Relaxed structures from a DFT study of MoO2F2 adsorbed on Mo(110) precovered with 23.2 B per nm²

They can include metastable forms and reference structures, such as a clean host or a free molecule. Learned potentials proposed many of the starting structures, and made any amorphous part.

A slab (B26F2Mo65O2), relaxed in rev-vdW-DF2 with the first 32 atoms held:
95
Lattice="10.9074 0 0 -3.6358 10.2836 0 0 0 27.5" pbc="T T F"
Mo 0 0 6
Mo 2.727 0 6
Mo 5.454 0 6
Mo 8.181 0 6
Mo -0.909 2.571 6
Mo 1.818 2.571 6
Mo 4.545 2.571 6
Mo 7.272 2.571 6
Mo -1.818 5.142 6
Mo 0.909 5.142 6
Mo 3.636 5.142 6
Mo 6.363 5.142 6
Mo -2.727 7.713 6
Mo 0 7.713 6
Mo 2.727 7.713 6
Mo 5.454 7.713 6
Mo 0.909 1.285 8.226
Mo 3.636 1.285 8.226
Mo 6.363 1.285 8.226
Mo 9.089 1.285 8.226
Mo 0 3.856 8.226
Mo 2.727 3.856 8.226
Mo 5.454 3.856 8.226
Mo 8.181 3.856 8.226
Mo -0.909 6.427 8.226
Mo 1.818 6.427 8.226
Mo 4.545 6.427 8.226
Mo 7.272 6.427 8.226
Mo -1.818 8.998 8.226
Mo 0.909 8.998 8.226
Mo 3.636 8.998 8.226
Mo 6.363 8.998 8.226
Mo 4.555 2.593 10.321
Mo 6.345 5.125 10.32
Mo -2.71 7.729 10.32
Mo -0.918 10.262 10.32
Mo 10.891 0.011 10.525
Mo 1.754 2.601 10.472
Mo 7.288 2.559 10.525
Mo -1.768 5.091 10.472
Mo 0.89 5.115 10.532
Mo 3.586 5.177 10.478
Mo 0.05 7.677 10.477
Mo 2.746 7.739 10.532
Mo 5.404 7.763 10.473
Mo 1.882 10.254 10.472
Mo 8.191 0.014 10.602
Mo 9.989 2.556 10.602
Mo 3.637 1.286 12.282
Mo 7.271 6.425 12.281
Mo 5.315 3.954 12.509
Mo -1.677 8.899 12.506
Mo 1.817 6.427 12.681
Mo 1.01 1.187 12.811
Mo 6.262 1.386 12.812
Mo 2.777 3.718 12.821
Mo 8.053 3.918 12.812
Mo -1.055 6.427 12.82
Mo 4.693 6.427 12.822
Mo 6.493 8.936 12.817
Mo 0.86 9.136 12.82
Mo -0.011 3.842 12.91
Mo 3.644 9.013 12.906
Mo 9.089 1.286 12.961
B 2.705 0.117 14.067
B 4.565 2.454 14.07
B 6.48 5.161 14.071
B 8.065 7.691 14.064
B 6.304 3.256 14.337
B 3.125 5.503 14.266
B 0.512 7.351 14.267
B -2.668 9.604 14.327
B 4.378 0.709 14.403
B 2.891 1.861 14.401
B 8.063 5.919 14.403
B 6.483 6.938 14.4
B 10.512 0.284 14.536
B 7.668 2.292 14.536
B 1.417 2.829 14.51
B 1.622 4.687 14.524
B -1.44 4.851 14.511
B 0.243 5.662 14.525
B 3.393 7.192 14.524
B 5.076 8.006 14.508
B 2.014 8.167 14.525
B 2.217 10.024 14.51
B 7.47 0.474 14.57
B -0.199 2.093 14.577
B 9.314 3.083 14.572
B 5.229 9.774 14.569
F 1.653 0.608 17.22
O 7.212 8.531 17.267
F 9.409 0.776 17.551
Mo -3.56 10.118 17.837
O -3.39 9.992 19.51

A slab (B26F2Mo65O2), relaxed in rev-vdW-DF2 with the first 32 atoms held:
95
Lattice="10.9074 0 0 -3.6358 10.2836 0 0 0 27.5" pbc="T T F"
Mo 0 0 6
Mo 2.727 0 6
Mo 5.454 0 6
Mo 8.181 0 6
Mo -0.909 2.571 6
Mo 1.818 2.571 6
Mo 4.545 2.571 6
Mo 7.272 2.571 6
Mo -1.818 5.142 6
Mo 0.909 5.142 6
Mo 3.636 5.142 6
Mo 6.363 5.142 6
Mo -2.727 7.713 6
Mo 0 7.713 6
Mo 2.727 7.713 6
Mo 5.454 7.713 6
Mo 0.909 1.285 8.226
Mo 3.636 1.285 8.226
Mo 6.363 1.285 8.226
Mo 9.089 1.285 8.226
Mo 0 3.856 8.226
Mo 2.727 3.856 8.226
Mo 5.454 3.856 8.226
Mo 8.181 3.856 8.226
Mo -0.909 6.427 8.226
Mo 1.818 6.427 8.226
Mo 4.545 6.427 8.226
Mo 7.272 6.427 8.226
Mo -1.818 8.998 8.226
Mo 0.909 8.998 8.226
Mo 3.636 8.998 8.226
Mo 6.363 8.998 8.226
Mo 4.555 2.593 10.32
Mo 6.345 5.125 10.32
Mo -2.71 7.729 10.319
Mo -0.919 10.263 10.319
Mo 10.89 0.013 10.524
Mo 1.754 2.602 10.472
Mo 7.289 2.559 10.526
Mo -1.768 5.091 10.472
Mo 0.89 5.115 10.533
Mo 3.586 5.177 10.478
Mo 0.051 7.676 10.477
Mo 2.746 7.739 10.533
Mo 5.403 7.763 10.472
Mo 1.882 10.253 10.472
Mo 8.191 0.014 10.602
Mo 9.988 2.557 10.602
Mo 3.638 1.286 12.281
Mo 7.272 6.426 12.281
Mo 5.316 3.954 12.508
Mo -1.683 8.903 12.498
Mo 1.82 6.426 12.68
Mo 1.009 1.185 12.814
Mo 6.263 1.385 12.812
Mo 2.778 3.718 12.821
Mo 8.053 3.917 12.812
Mo -1.053 6.435 12.827
Mo 4.692 6.426 12.821
Mo 6.49 8.937 12.814
Mo 0.854 9.132 12.827
Mo -0.011 3.842 12.911
Mo 3.645 9.014 12.911
Mo 9.088 1.287 12.96
B 2.705 0.113 14.063
B 4.566 2.453 14.069
B 6.481 5.161 14.069
B 8.067 7.696 14.063
B 6.303 3.256 14.337
B 3.125 5.503 14.268
B 0.512 7.351 14.271
B -2.665 9.597 14.332
B 4.378 0.707 14.402
B 2.89 1.858 14.398
B 8.065 5.92 14.402
B 6.483 6.939 14.398
B 10.514 0.278 14.542
B 7.667 2.292 14.539
B 1.417 2.828 14.509
B 1.624 4.684 14.527
B -1.44 4.852 14.511
B 0.246 5.66 14.524
B 3.397 7.191 14.527
B 5.077 8.005 14.509
B 2.018 8.165 14.524
B 2.217 10.024 14.511
B 7.47 0.475 14.575
B -0.2 2.095 14.573
B 9.313 3.083 14.575
B 5.23 9.774 14.573
O -1.004 8.422 16.766
F 1.605 0.806 17.309
F 7.046 8.503 17.309
Mo -2.198 9.267 17.622
O -1.857 9.025 19.255

A slab (B26F2Mo65O2), relaxed in rev-vdW-DF2 with the first 32 atoms held:
95
Lattice="10.9074 0 0 -3.6358 10.2836 0 0 0 27.5" pbc="T T F"
Mo 0 0 6
Mo 2.727 0 6
Mo 5.454 0 6
Mo 8.181 0 6
Mo -0.909 2.571 6
Mo 1.818 2.571 6
Mo 4.545 2.571 6
Mo 7.272 2.571 6
Mo -1.818 5.142 6
Mo 0.909 5.142 6
Mo 3.636 5.142 6
Mo 6.363 5.142 6
Mo -2.727 7.713 6
Mo 0 7.713 6
Mo 2.727 7.713 6
Mo 5.454 7.713 6
Mo 0.909 1.285 8.226
Mo 3.636 1.285 8.226
Mo 6.363 1.285 8.226
Mo 9.089 1.285 8.226
Mo 0 3.856 8.226
Mo 2.727 3.856 8.226
Mo 5.454 3.856 8.226
Mo 8.181 3.856 8.226
Mo -0.909 6.427 8.226
Mo 1.818 6.427 8.226
Mo 4.545 6.427 8.226
Mo 7.272 6.427 8.226
Mo -1.818 8.998 8.226
Mo 0.909 8.998 8.226
Mo 3.636 8.998 8.226
Mo 6.363 8.998 8.226
Mo 4.554 2.592 10.32
Mo 6.346 5.126 10.32
Mo -2.709 7.729 10.32
Mo -0.919 10.262 10.321
Mo 10.891 0.012 10.525
Mo 1.753 2.601 10.472
Mo 7.288 2.56 10.525
Mo -1.769 5.092 10.473
Mo 0.89 5.115 10.532
Mo 3.586 5.177 10.477
Mo 0.05 7.677 10.478
Mo 2.745 7.739 10.532
Mo 5.404 7.764 10.472
Mo 1.882 10.253 10.472
Mo 8.19 0.015 10.602
Mo 9.988 2.557 10.602
Mo 3.635 1.285 12.282
Mo 7.272 6.43 12.281
Mo 5.313 3.956 12.507
Mo -1.68 8.9 12.509
Mo 1.819 6.428 12.681
Mo 1.009 1.185 12.812
Mo 6.262 1.384 12.81
Mo 2.776 3.719 12.82
Mo 8.05 3.919 12.817
Mo -1.057 6.428 12.822
Mo 4.691 6.427 12.821
Mo 6.49 8.937 12.812
Mo 0.858 9.137 12.821
Mo -0.009 3.842 12.906
Mo 3.647 9.012 12.909
Mo 9.091 1.284 12.962
B 2.706 0.117 14.07
B 4.567 2.454 14.067
B 6.478 5.164 14.064
B 8.063 7.693 14.071
B 6.304 3.251 14.327
B 3.124 5.504 14.267
B 0.511 7.351 14.266
B -2.668 9.598 14.338
B 4.38 0.71 14.401
B 2.893 1.862 14.403
B 8.061 5.917 14.401
B 6.48 6.935 14.403
B 10.511 0.279 14.537
B 7.667 2.286 14.536
B 1.419 2.83 14.51
B 1.622 4.688 14.525
B -1.44 4.849 14.507
B 0.243 5.662 14.524
B 3.392 7.192 14.525
B 5.076 8.003 14.51
B 2.014 8.168 14.524
B 2.219 10.026 14.51
B 7.47 0.477 14.577
B -0.198 2.097 14.571
B 9.314 3.081 14.569
B 5.229 9.772 14.572
F 5.625 1.967 17.218
O 7.356 4.314 17.275
F 8.777 1.773 17.541
Mo 7.21 2.724 17.836
O 7.045 2.841 19.509

A slab (B26F2Mo65O2), relaxed in rev-vdW-DF2 with the first 32 atoms held:
95
Lattice="10.9074 0 0 -3.6358 10.2836 0 0 0 27.5" pbc="T T F"
Mo 0 0 6
Mo 2.727 0 6
Mo 5.454 0 6
Mo 8.181 0 6
Mo -0.909 2.571 6
Mo 1.818 2.571 6
Mo 4.545 2.571 6
Mo 7.272 2.571 6
Mo -1.818 5.142 6
Mo 0.909 5.142 6
Mo 3.636 5.142 6
Mo 6.363 5.142 6
Mo -2.727 7.713 6
Mo 0 7.713 6
Mo 2.727 7.713 6
Mo 5.454 7.713 6
Mo 0.909 1.285 8.226
Mo 3.636 1.285 8.226
Mo 6.363 1.285 8.226
Mo 9.089 1.285 8.226
Mo 0 3.856 8.226
Mo 2.727 3.856 8.226
Mo 5.454 3.856 8.226
Mo 8.181 3.856 8.226
Mo -0.909 6.427 8.226
Mo 1.818 6.427 8.226
Mo 4.545 6.427 8.226
Mo 7.272 6.427 8.226
Mo -1.818 8.998 8.226
Mo 0.909 8.998 8.226
Mo 3.636 8.998 8.226
Mo 6.363 8.998 8.226
Mo 4.554 2.592 10.32
Mo 6.345 5.126 10.321
Mo -2.71 7.729 10.32
Mo -0.918 10.262 10.32
Mo 10.891 0.012 10.524
Mo 1.753 2.601 10.472
Mo 7.288 2.56 10.526
Mo -1.768 5.091 10.473
Mo 0.89 5.116 10.532
Mo 3.586 5.177 10.477
Mo 0.05 7.677 10.478
Mo 2.746 7.739 10.532
Mo 5.404 7.764 10.472
Mo 1.882 10.254 10.472
Mo 8.191 0.015 10.601
Mo 9.988 2.557 10.602
Mo 3.636 1.285 12.284
Mo 7.273 6.43 12.283
Mo 5.314 3.955 12.511
Mo -1.681 8.9 12.508
Mo 1.819 6.423 12.687
Mo 1.008 1.184 12.81
Mo 6.262 1.384 12.808
Mo 2.774 3.717 12.812
Mo 8.051 3.918 12.813
Mo -1.058 6.428 12.821
Mo 4.694 6.427 12.82
Mo 6.489 8.937 12.811
Mo 0.857 9.135 12.82
Mo -0.011 3.844 12.913
Mo 3.646 9.015 12.908
Mo 9.089 1.288 12.963
B 2.705 0.115 14.07
B 4.566 2.454 14.069
B 6.477 5.166 14.064
B 8.063 7.696 14.07
B 6.302 3.249 14.332
B 3.129 5.5 14.274
B 0.511 7.351 14.268
B -2.668 9.599 14.336
B 4.378 0.708 14.404
B 2.891 1.862 14.401
B 8.06 5.919 14.405
B 6.479 6.938 14.403
B 10.512 0.28 14.536
B 7.666 2.29 14.537
B 1.419 2.83 14.505
B 1.627 4.692 14.525
B -1.442 4.852 14.513
B 0.244 5.665 14.526
B 3.393 7.196 14.514
B 5.074 8.004 14.51
B 2.014 8.168 14.52
B 2.217 10.025 14.511
B 7.469 0.475 14.573
B -0.198 2.097 14.572
B 9.314 3.084 14.576
B 5.228 9.772 14.573
O 4.686 4.816 16.729
F 2.262 3.389 17.469
F 2.453 6.519 17.551
Mo 3.321 4.891 17.731
O 3.9 4.817 19.311

A slab (B26F2Mo65O2), relaxed in rev-vdW-DF2 with the first 32 atoms held:
95
Lattice="10.9074 0 0 -3.6358 10.2836 0 0 0 27.5" pbc="T T F"
Mo 0 0 6
Mo 2.727 0 6
Mo 5.454 0 6
Mo 8.181 0 6
Mo -0.909 2.571 6
Mo 1.818 2.571 6
Mo 4.545 2.571 6
Mo 7.272 2.571 6
Mo -1.818 5.142 6
Mo 0.909 5.142 6
Mo 3.636 5.142 6
Mo 6.363 5.142 6
Mo -2.727 7.713 6
Mo 0 7.713 6
Mo 2.727 7.713 6
Mo 5.454 7.713 6
Mo 0.909 1.285 8.226
Mo 3.636 1.285 8.226
Mo 6.363 1.285 8.226
Mo 9.089 1.285 8.226
Mo 0 3.856 8.226
Mo 2.727 3.856 8.226
Mo 5.454 3.856 8.226
Mo 8.181 3.856 8.226
Mo -0.909 6.427 8.226
Mo 1.818 6.427 8.226
Mo 4.545 6.427 8.226
Mo 7.272 6.427 8.226
Mo -1.818 8.998 8.226
Mo 0.909 8.998 8.226
Mo 3.636 8.998 8.226
Mo 6.363 8.998 8.226
Mo 4.554 2.592 10.319
Mo 6.346 5.126 10.319
Mo -2.709 7.729 10.32
Mo -0.919 10.262 10.32
Mo 10.89 0.012 10.526
Mo 1.754 2.602 10.472
Mo 7.29 2.558 10.524
Mo -1.767 5.092 10.472
Mo 0.89 5.115 10.533
Mo 3.585 5.178 10.477
Mo 0.05 7.677 10.478
Mo 2.745 7.739 10.533
Mo 5.403 7.763 10.472
Mo 1.882 10.253 10.472
Mo 8.191 0.014 10.602
Mo 9.988 2.557 10.602
Mo 3.634 1.285 12.281
Mo 7.271 6.429 12.281
Mo 5.319 3.951 12.498
Mo -1.68 8.901 12.508
Mo 1.816 6.428 12.68
Mo 1.009 1.186 12.812
Mo 6.262 1.385 12.814
Mo 2.782 3.723 12.827
Mo 8.053 3.918 12.814
Mo -1.057 6.429 12.821
Mo 4.689 6.42 12.827
Mo 6.49 8.937 12.812
Mo 0.858 9.137 12.821
Mo -0.009 3.841 12.911
Mo 3.647 9.012 12.911
Mo 9.091 1.284 12.96
B 2.705 0.118 14.069
B 4.566 2.458 14.063
B 6.476 5.159 14.063
B 8.063 7.693 14.069
B 6.3 3.257 14.332
B 3.125 5.503 14.27
B 0.511 7.351 14.268
B -2.667 9.599 14.337
B 4.381 0.712 14.397
B 2.893 1.865 14.401
B 8.06 5.916 14.398
B 6.478 6.934 14.402
B 10.512 0.28 14.539
B 7.665 2.292 14.542
B 1.418 2.831 14.511
B 1.618 4.689 14.524
B -1.441 4.849 14.509
B 0.239 5.663 14.527
B 3.39 7.195 14.524
B 5.075 8.003 14.511
B 2.012 8.17 14.527
B 2.219 10.026 14.508
B 7.472 0.476 14.573
B -0.198 2.096 14.575
B 9.313 3.08 14.573
B 5.229 9.772 14.575
O 4.636 4.428 16.767
F 5.661 1.758 17.306
F 7.494 4.345 17.308
Mo 5.831 3.581 17.619
O 5.493 3.819 19.253
